Relaxed structures: Fe(110) on Li2O(111) (antifluorite structure)

The metal film is strained to fit the substrate, and the learned potential PET-MAD placed it. DFT then relaxed the substrate's upper half and the film's two nearest planes, with the rest of the film rigid.

The substrate's slab alone (40 Li and 20 O atoms), relaxed in r2SCAN+rVV10:
60
Lattice="4.8386 2.7936 0 -6.4515 5.5872 0 0 0 28.3056" pbc="T T F"
Li -0.005 1.859 5.5
Li 3.221 1.859 5.5
Li -4.843 4.652 5.5
Li -1.618 4.652 5.5
Li 1.608 4.652 5.5
O -3.229 3.721 6.133
O -0.004 3.721 6.133
O 3.222 3.721 6.133
O -4.842 6.515 6.133
O -1.616 6.515 6.133
Li -1.617 2.791 6.797
Li 1.608 2.791 6.797
Li 4.834 2.791 6.797
Li -3.23 5.585 6.797
Li -0.005 5.585 6.797
Li -3.226 3.723 8.118
Li 0 3.723 8.118
Li 3.226 3.723 8.118
Li -4.839 6.516 8.118
Li -1.613 6.516 8.118
O 0.002 0 8.782
O -1.611 2.794 8.782
O 1.615 2.794 8.782
O -3.224 5.588 8.782
O 0.002 5.588 8.782
Li 0 1.862 9.442
Li 3.226 1.862 9.442
Li -4.839 4.656 9.442
Li -1.613 4.656 9.442
Li 1.613 4.656 9.442
Li 0 0 10.759
Li -1.613 2.794 10.759
Li 1.613 2.794 10.759
Li -3.226 5.587 10.759
Li 0 5.587 10.759
O 0.002 1.863 11.419
O -4.836 4.656 11.419
O -1.611 4.656 11.419
O 1.615 4.656 11.419
O -3.224 7.45 11.419
Li 1.614 0.934 12.083
Li -3.225 3.727 12.083
Li 0.001 3.727 12.083
Li 3.227 3.727 12.083
Li -1.612 6.521 12.083
Li -0.002 1.865 13.407
Li 3.223 1.865 13.407
Li -4.841 4.658 13.407
Li -1.615 4.658 13.407
Li 1.611 4.658 13.407
O 1.613 0.936 14.068
O -3.226 3.729 14.068
O 0 3.729 14.068
O 3.226 3.729 14.068
O -1.613 6.523 14.068
Li 0 0.003 14.705
Li -1.613 2.797 14.705
Li 1.613 2.797 14.705
Li -3.226 5.59 14.705
Li 0 5.59 14.705

The strained film alone (32 Fe atoms), relaxed in r2SCAN+rVV10:
32
Lattice="4.8386 2.7936 0 -6.4515 5.5872 0 0 0 28.3056" pbc="T T F"
Fe 0.306 0.19 16.935
Fe 2.726 1.587 16.935
Fe 0.508 2.635 16.935
Fe -1.71 3.682 16.935
Fe 2.927 4.032 16.935
Fe -3.927 4.73 16.935
Fe 0.71 5.079 16.935
Fe -1.508 6.127 16.935
Fe 1.517 0.886 18.968
Fe -0.701 1.934 18.968
Fe 3.937 2.283 18.968
Fe -2.918 2.982 18.968
Fe 1.719 3.331 18.968
Fe -0.499 4.378 18.968
Fe -2.717 5.426 18.968
Fe -0.297 6.823 18.968
Fe 0.301 0.199 21.014
Fe 2.72 1.596 21.014
Fe 0.503 2.644 21.014
Fe -1.715 3.691 21.014
Fe 2.922 4.04 21.014
Fe -3.933 4.739 21.014
Fe 0.704 5.088 21.014
Fe -1.514 6.136 21.014
Fe 1.511 0.898 23.032
Fe -0.707 1.945 23.032
Fe 3.93 2.295 23.032
Fe -2.925 2.993 23.032
Fe 1.712 3.342 23.032
Fe -0.505 4.39 23.032
Fe -2.723 5.437 23.032
Fe -0.304 6.834 23.032
